Relaxed surfaces of ScTi2GaNb2Sn2O16 (P2)

Miller indices refer to the conventional cell with roughly a = 9.3 Å, b = 5.6 Å, c = 5.0 Å, beta = 90.1°. A slab's termination, or an adsorbate's site, needn't be the most stable one. Unless it was free, the lattice is the bulk crystal's, which may come from another functional.

A (21-1) slab (4 Ga, 8 Nb, 64 O, 4 Sc, 8 Sn and 8 Ti atoms), relaxed in r2SCAN with the first 39 atoms held:
96
Lattice="7.5596 0 0 0.7791 12.0638 0 0 0 26.2069" pbc="T T F"
O 6.235 3.416 11.021
O 2.811 9.423 11.006
Ti 5.265 5.083 11.367
Sn 7.454 8.203 11.385
Ti 1.888 11.123 11.376
O 7.423 0.577 11.523
Sn 3.271 2.074 11.484
O 4.064 6.621 11.552
O 3.708 4.042 11.8
Nb 4.262 8.496 11.839
O 7.763 10.162 11.783
Nb 7.65 2.447 11.856
Sc 2.181 5.475 11.851
Ga 6.361 11.512 11.858
O 4.837 1.169 12.389
O 1.418 7.337 12.431
O 4.947 10.409 12.486
O 0.724 4.315 12.573
O 6.054 7.992 12.807
O 1.862 1.916 12.916
O 2.261 11.095 13.291
O 5.662 5.089 13.38
O 6.815 2.504 13.686
O 3.511 8.564 13.665
O 2.878 5.778 13.942
O 7.013 11.785 13.926
Ti 5.311 1.421 14.296
Ti 1.907 7.445 14.287
Sn 4.097 10.565 14.306
O 4.066 2.939 14.443
Sn 7.473 4.436 14.404
O 0.707 8.983 14.473
O 3.627 0.46 14.704
O 7.91 6.404 14.721
Ga 2.224 1.81 14.778
Nb 4.293 4.809 14.776
Sc 6.384 7.837 14.771
Nb 0.905 10.858 14.759
O 1.48 3.531 15.31
O 1.352 6.357 7.525
O 4.773 0.36 7.632
O 2.531 3.87 7.897
O 6.605 9.925 7.863
O 2.033 1.142 8.035
O 6.135 7.159 8.003
O 7.353 4.205 8.455
Sn 3.064 5.759 8.539
Ti 5.37 8.825 8.509
O 3.877 10.223 8.502
O 7.036 1.627 8.566
Ti 1.254 2.8 8.552
O 3.53 7.753 8.554
Sn 7.267 11.716 8.608
Nb 3.381 0.114 8.822
Nb 7.549 6.168 8.761
Sc 5.617 3.06 9.013
Ga 2.284 9.129 9.125
O 1.387 10.859 9.33
O 4.725 4.928 9.367
O 0.746 8.091 9.542
O 4.065 1.992 9.644
O 1.705 5.627 9.962
O 5.915 11.62 10.053
O 5.594 8.767 10.35
O 1.449 2.75 10.424
O 2.53 0.159 10.74
O 6.749 6.214 10.695
O 5.608 9.687 15.303
O 0.829 0.743 15.473
O 4.959 6.664 15.562
O 2.724 10.366 15.744
O 6.114 4.249 15.824
O 5.733 1.418 16.1
O 2.343 7.566 16.108
O 7.757 10.914 16.549
O 3.555 4.791 16.57
O 7.116 8.138 16.882
O 2.887 2.094 17.093
Ti 1.966 3.779 17.087
Ti 6.081 9.825 17.079
Sn 0.261 0.784 17.468
O 0.824 5.219 17.479
O 5.012 11.258 17.53
Sn 4.506 6.701 17.555
Nb 1.285 7.337 17.626
Nb 4.712 1.369 17.672
Ga 6.581 4.227 17.688
O 0.381 2.804 17.772
O 4.687 8.729 17.807
Sc 3.087 10.23 17.754
O 5.17 3.026 18.246
O 1.629 8.92 18.444
O 2.389 11.883 18.44
O 5.938 5.766 18.451
O 2.808 6.551 18.534
O 6.168 0.589 18.601

A (100) slab (4 Ga, 8 Nb, 64 O, 4 Sc, 8 Sn and 8 Ti atoms), relaxed in r2SCAN:
96
Lattice="5.0378 0 0 0 11.2726 0 0 0 33.6604" pbc="T T F"
Ti 2.611 3.645 7.867
O 1.811 7.535 8.066
Ga 0.074 7.552 8.209
O 1.862 2.195 8.279
O 4.293 9.085 8.39
O 4.26 3.51 8.5
O 4.112 6.09 8.516
O 4.181 0.621 8.704
O 1.599 4.856 8.694
O 1.636 10.692 8.689
Nb 0.026 10.443 9.469
Sn 2.522 6.651 9.687
Sn 2.557 0.926 9.796
Nb 4.967 4.57 9.969
O 0.744 6.295 10.611
O 0.874 0.691 10.814
O 3.369 5.058 10.862
O 3.378 2.38 11.024
O 3.332 7.932 10.967
O 0.902 9.183 10.986
O 3.423 10.661 10.957
O 0.93 3.529 11.104
Ti 2.441 9.407 11.94
Sc 5.03 7.543 12.13
Sc 5.025 1.763 12.165
Ti 2.544 3.64 12.307
O 1.753 2.269 13.246
O 4.185 3.534 13.236
O 1.711 7.935 13.16
O 4.141 9.148 13.213
O 1.644 5.007 13.385
O 1.596 10.663 13.404
O 4.179 0.584 13.53
O 4.221 6.249 13.456
Nb 0.016 10.209 14.435
Sn 2.54 6.669 14.473
Sn 2.529 0.939 14.616
Nb 0.016 4.658 14.575
O 0.829 0.609 15.609
O 3.421 4.971 15.588
O 0.86 6.267 15.552
O 3.41 10.565 15.622
O 0.954 3.488 15.732
O 0.93 9.101 15.748
O 3.48 2.244 15.828
O 3.468 7.876 15.819
Ga 0.047 1.815 16.834
Ga 0.052 7.451 16.826
Ti 2.552 9.31 16.788
Ti 2.585 3.674 16.872
O 1.669 2.24 17.841
O 1.657 7.88 17.833
O 4.207 3.464 17.913
O 4.183 9.124 17.928
O 1.727 4.928 18.039
O 4.277 0.631 18.108
O 4.308 6.245 18.052
O 1.716 10.607 18.073
Sn 2.607 6.576 19.045
Nb 0.083 10.294 19.086
Sn 2.596 1.033 19.188
Nb 0.083 4.573 19.225
O 0.957 6.22 20.13
O 0.916 0.612 20.204
O 3.54 5.027 20.257
O 3.493 10.643 20.275
O 0.996 3.512 20.448
O 3.383 7.906 20.414
O 0.952 9.171 20.424
O 3.425 2.299 20.501
Ti 2.593 9.276 21.353
Sc 0.107 1.907 21.531
Sc 0.112 7.4 21.496
Ti 2.696 3.771 21.72
O 1.758 8.016 22.636
O 4.207 9.165 22.557
O 1.805 2.296 22.693
O 4.235 3.546 22.675
O 1.714 5.025 22.703
O 4.263 6.327 22.846
O 1.768 10.694 22.799
O 4.393 0.659 23.049
Nb 0.169 10.206 23.692
Sn 2.58 6.562 23.864
Sn 2.615 1.015 23.973
Nb 0.073 4.807 24.191
O 3.5 5.055 24.972
O 0.956 6.258 24.956
O 3.538 10.493 24.966
O 1.025 0.454 25.145
O 0.877 9.146 25.161
O 0.844 3.449 25.271
O 3.274 7.831 25.381
Ga 0.025 1.916 25.451
O 3.326 1.899 25.594
Ti 2.526 9.281 25.793

A (211) slab (4 Ga, 8 Nb, 64 O, 4 Sc, 8 Sn and 8 Ti atoms), relaxed in r2SCAN with the first 39 atoms held:
96
Lattice="7.5596 0 0 -0.9111 11.9715 0 0 0 26.192" pbc="T T F"
O 3.257 4.384 10.87
Ti 0.197 5.623 11.324
Sn 5.717 8.511 11.346
Ti 3.508 11.616 11.315
Sn 2.406 2.642 11.42
O 1.006 1.208 11.524
O 4.309 7.079 11.506
O 0.571 3.748 11.715
Nb 6.774 2.264 11.805
Ga 4.67 5.238 11.809
Nb 2.536 8.229 11.792
O 3.906 9.653 11.76
Sc 0.425 11.229 11.802
O 1.701 6.456 12.248
O 6.023 0.496 12.271
O 5.323 3.279 12.528
O 1.121 9.255 12.555
O 6.512 5.812 12.838
O 2.308 11.771 12.856
O 6.154 8.632 13.336
O 2.716 2.682 13.418
O 3.926 5.095 13.604
O -0.339 11.07 13.746
O -0.1 2.05 13.813
O 3.17 7.938 13.772
Ti 4.4 3.289 14.267
Sn 2.359 6.177 14.289
Ti 0.151 9.282 14.258
Sn 6.609 0.308 14.363
O 0.951 4.745 14.449
O 4.298 10.846 14.467
O 4.773 1.414 14.658
Nb 6.739 5.895 14.736
O 0.549 7.32 14.703
Sc 4.627 8.896 14.746
Nb 2.506 11.902 14.748
Ga 1.313 2.904 14.753
O 5.904 4.122 15.191
O 1.754 10.134 15.214
O 6.21 1.288 7.509
O 3.198 0.535 7.702
O 6.444 6.616 7.694
O 1.703 7.25 7.659
O 3.012 9.651 7.716
O -0.245 3.731 7.856
O 4.322 3.59 8.281
Ti 3.162 7.949 8.339
O 0.009 9.474 8.273
Ti -0.034 2.011 8.378
Sn 5.817 4.954 8.448
Sn 1.553 10.86 8.391
O 3.868 6.017 8.584
Ga 0.106 7.597 8.595
O -0.308 11.909 8.641
Sc 4.523 1.541 8.662
Nb 5.883 10.555 8.996
Nb 2.62 4.605 9.053
O 1.95 2.814 9.238
O 5.14 8.817 9.217
O 1.086 5.497 9.628
O 4.412 11.591 9.575
O 6.491 2.158 9.93
O 2.318 8.195 9.949
O 1.91 10.942 10.39
O 6.031 5.006 10.458
O -0.303 7.458 10.529
O 3.899 1.431 10.751
O 6.505 10.321 10.779
O 2.062 0.97 15.425
O 5.384 6.92 15.428
O 3.167 3.502 15.727
O 6.545 9.433 15.766
O 2.811 6.316 16.25
O 7.048 0.321 16.267
O 0.593 2.788 16.557
O 3.873 8.785 16.687
O -0.174 5.568 16.815
O 3.241 11.675 16.871
Sn 6.498 3.79 17.134
Sn 2.295 9.92 17.211
Ti 4.393 6.95 17.446
Ti 1.064 0.985 17.46
Ga 5.77 0.463 17.639
O 5.189 2.331 17.632
Nb 3.279 3.487 17.633
Sc 1.475 6.448 17.713
Nb 6.626 9.526 17.662
O 4.809 4.857 17.775
O 0.982 8.509 17.787
O 0.576 10.986 17.759
O 2.607 1.838 18.188
O 5.966 7.859 18.167
O 2.061 4.574 18.407
O 5.382 10.671 18.352
O 7.364 1.167 18.621
O 3.228 7.045 18.678

A (011) slab (3 Ga, 6 Nb, 48 O, 3 Sc, 6 Sn and 6 Ti atoms), relaxed in r2SCAN with the first 28 atoms held:
72
Lattice="7.5596 0 0 -0.066 9.3805 0 0 0 25.9418" pbc="T T F"
O 1.82 1.238 10.98
O 1.701 5.893 10.978
O 3.257 3.415 11.206
O 3.17 8.004 11.235
Ga 4.67 4.67 11.401
Sc 4.627 9.36 11.392
O 6.512 5.762 11.842
O 6.576 1.063 11.873
O 0.571 3.451 12.263
O 0.549 8.107 12.348
Sn 2.406 2.404 12.727
Sn 2.359 6.957 12.743
O 3.926 5.685 12.888
O 3.93 1.075 13.006
O 5.323 3.596 13.19
O 5.324 8.296 13.217
Nb 6.774 2.352 13.264
Nb 6.739 7.018 13.267
O 1.006 1.354 13.708
O 0.951 5.942 13.766
O 2.797 8.3 14.217
O 2.716 3.689 14.258
Ti 4.419 0.004 14.526
Ti 4.4 4.695 14.538
O 6.023 1.267 14.736
O 5.904 5.923 14.734
O 7.459 3.445 14.962
O 7.372 8.033 14.991
O 6.875 3.35 7.452
O 6.687 7.942 7.494
Sc 0.457 9.307 7.847
O 2.061 1.296 7.971
Ga 0.486 4.606 8.036
O 1.866 5.837 8.01
O 4.014 3.281 8.422
O 3.885 7.827 8.462
Sn 5.828 2.538 8.978
Sn 5.732 7.106 8.998
O 7.17 1.001 9.225
O 7.064 5.629 9.249
Nb 2.722 2.305 9.342
Nb 2.595 6.898 9.398
O 1.167 3.597 9.513
O 1.166 8.324 9.454
O 4.425 1.241 9.823
O 4.321 5.866 9.942
O 6.16 8.278 10.545
O 6.087 3.608 10.621
Ti 0.321 0.031 10.808
Ti 0.246 4.685 10.838
Ga 1.289 4.668 14.997
Sc 1.277 9.359 15.036
O 3.086 5.785 15.608
O 3.186 1.11 15.657
O 4.781 3.542 16.026
O 4.715 8.245 16.128
Sn 6.517 2.552 16.521
O 0.471 5.662 16.531
Sn 6.453 7.126 16.516
O 0.407 1.049 16.699
O 2.063 8.366 16.907
Nb 3.384 6.84 17.091
Nb 3.446 2.065 17.216
O 2.3 3.649 17.188
O 5.049 6.231 17.662
O 5.162 1.667 17.759
Ti 1.093 4.727 17.947
Ti 0.981 9.331 17.964
O 7.29 3.58 18.125
O 7.24 8.099 18.135
O 2.467 1.158 18.543
O 2.35 6.117 18.498

A (10-1) slab (6 Ga, 12 Nb, 96 O, 6 Sc, 12 Sn and 12 Ti atoms), relaxed in r2SCAN:
144
Lattice="10.6946 0 0 0 11.2726 0 0 0 28.1559" pbc="T T F"
O 0.869 5.91 8.084
O 1.11 8.568 8.052
O 0.96 2.685 8.171
O 6.222 3.158 8.163
O 6.243 8.648 8.154
O 9.279 3.549 8.31
O 5.959 0.282 8.397
O 5.935 5.758 8.438
O 0.486 0.336 8.483
Ga 4.763 4.249 8.543
O 3.802 7.578 8.518
O 9.062 9.293 8.481
Ti 9.955 1.766 8.618
O 3.839 2.266 8.576
Sn 7.599 4.539 8.722
Sn 7.373 10.162 8.734
O 3.14 4.931 8.846
O 8.758 6.198 8.845
Nb 1.974 7.205 8.829
O 3.06 11.007 8.79
O 8.531 0.681 8.867
Nb 2.171 1.414 9.057
Sc 0.402 4.438 9.234
Ti 5.469 7.522 9.257
Sc 0.024 9.733 9.331
Ti 5.476 1.635 9.383
O 10.016 2.01 10.48
O 7.014 2.09 10.544
O 1.857 3.06 10.525
O 1.891 8.739 10.462
O 4.942 3.572 10.584
O 1.75 6.147 10.623
Nb 8.701 6.666 10.63
O 7.151 7.771 10.593
Sn 3.351 10.158 10.573
O 7.401 4.919 10.665
O 4.972 9.007 10.66
O 7.24 10.624 10.712
O 1.808 0.549 10.78
Sn 3.198 4.603 10.835
O 4.66 0.7 10.942
O 10.013 5.002 10.927
O 10.244 7.763 10.855
Nb 8.471 0.946 11.03
O 4.628 6.281 10.99
O 9.858 10.686 11.046
Ga 6.512 3.726 11.798
Ga 6.512 9.264 11.838
Ti 1.15 7.467 11.926
Ti 1.323 1.815 12.083
O 3.27 10.526 12.568
O 8.247 3.207 12.693
O 8.512 6.287 12.736
O 3.183 4.943 12.775
Nb 4.557 6.585 12.81
O 2.965 7.671 12.769
O 8.434 0.593 12.9
Nb 4.581 0.809 12.896
O 2.977 2.017 12.862
Sn 9.739 4.576 12.872
O 8.246 9.006 12.86
O 0.645 3.327 12.994
O 0.702 8.968 13.012
Sn 9.85 10.241 13.015
O 5.993 2.09 13.11
O 5.811 4.914 13.132
O 6.047 7.758 13.119
O 5.837 10.528 13.211
O 0.498 0.591 13.272
O 0.531 6.208 13.268
Ti 7.856 7.555 13.971
Sc 2.471 9.389 13.995
Ti 7.678 1.919 14.185
Sc 2.368 3.753 14.16
O 4.308 0.571 14.888
O 9.697 4.892 14.945
O 4.341 6.227 14.884
O 9.487 2.122 15.037
O 9.541 7.726 15.046
O 9.723 10.55 15.023
O 4.137 3.331 15.144
Sn 5.684 4.604 15.141
O 4.195 8.964 15.162
Nb 0.282 0.949 15.346
O 7.288 3.37 15.296
O 7.1 6.23 15.256
Nb 0.258 6.445 15.26
O 1.862 7.653 15.294
Sn 5.795 10.213 15.284
O 7.022 0.651 15.42
O 1.874 2.034 15.387
O 1.656 10.579 15.381
O 7.287 8.844 15.463
O 1.569 4.889 15.588
Ti 3.516 7.451 16.072
Ti 3.689 1.831 16.229
Ga 9.022 3.627 16.317
Ga 9.022 9.362 16.358
O 5.676 5.05 17.109
Nb 7.063 6.582 17.125
O 0.212 0.645 17.166
O 0.179 6.336 17.214
O 5.521 10.638 17.229
O 5.29 2.126 17.301
Sn 1.641 10.239 17.321
O 8.294 4.988 17.444
O 3.031 6.185 17.376
O 3.09 0.51 17.533
Nb 6.833 1.03 17.526
O 10.562 3.371 17.496
O 8.133 10.555 17.491
O 8.383 2.135 17.563
Sn 1.489 4.522 17.583
O 8.52 7.726 17.612
O 2.982 8.696 17.631
O 10.592 9.209 17.572
O 2.948 3.103 17.694
O 5.518 7.646 17.676
Sc 4.815 4.097 18.824
Ti 10.058 7.271 18.773
Ti 10.065 1.886 18.899
Sc 4.437 10.074 18.922
Nb 2.669 7.05 19.099
O 6.776 0.562 19.311
Nb 2.865 1.569 19.327
O 7.003 6.317 19.289
O 1.7 10.568 19.31
Sn 8.161 4.526 19.422
O 1.78 5.37 19.366
Sn 7.935 10.175 19.434
Ti 5.58 7.402 19.538
O 1.038 1.942 19.638
O 1 7.903 19.58
Ga 0.077 9.886 19.613
O 9.599 0.122 19.718
O 6.472 3.657 19.675
O 4.354 5.972 19.672
O 9.575 5.918 19.759
O 6.255 9.185 19.846
O 9.291 3.011 20.002
O 3.879 8.321 19.985
O 9.312 8.795 19.993
O 3.971 0.274 20.072
O 3.73 2.932 20.104
